Relaxed crystal structures

Bi8Se3 (R-3m), relaxed in rev-vdW-DF2:
{"group": "R-3m", "cell": {"a": 4.402, "c": 63.887}, "sites": [["Bi", "6c", 0, 0, 0.0867], ["Bi", "6c", 0, 0, 0.18], ["Bi", "6c", 0, 0, 0.3612], ["Bi", "6c", 0, 0, 0.4468], ["Se", "3a", 0, 0, 0], ["Se", "6c", 0, 0, 0.2824]]}

BiSe (P-3m1), relaxed in rev-vdW-DF2:
{"group": "P-3m1", "cell": {"a": 4.244, "c": 23.111}, "sites": [["Bi", "2c", 0, 0, 0.1213], ["Bi", "2d", "1/3", "2/3", 0.2848], ["Bi", "2d", "1/3", "2/3", 0.5389], ["Se", "2c", 0, 0, 0.3528], ["Se", "2d", "1/3", "2/3", 0.0552], ["Se", "2d", "1/3", "2/3", 0.7957]]}
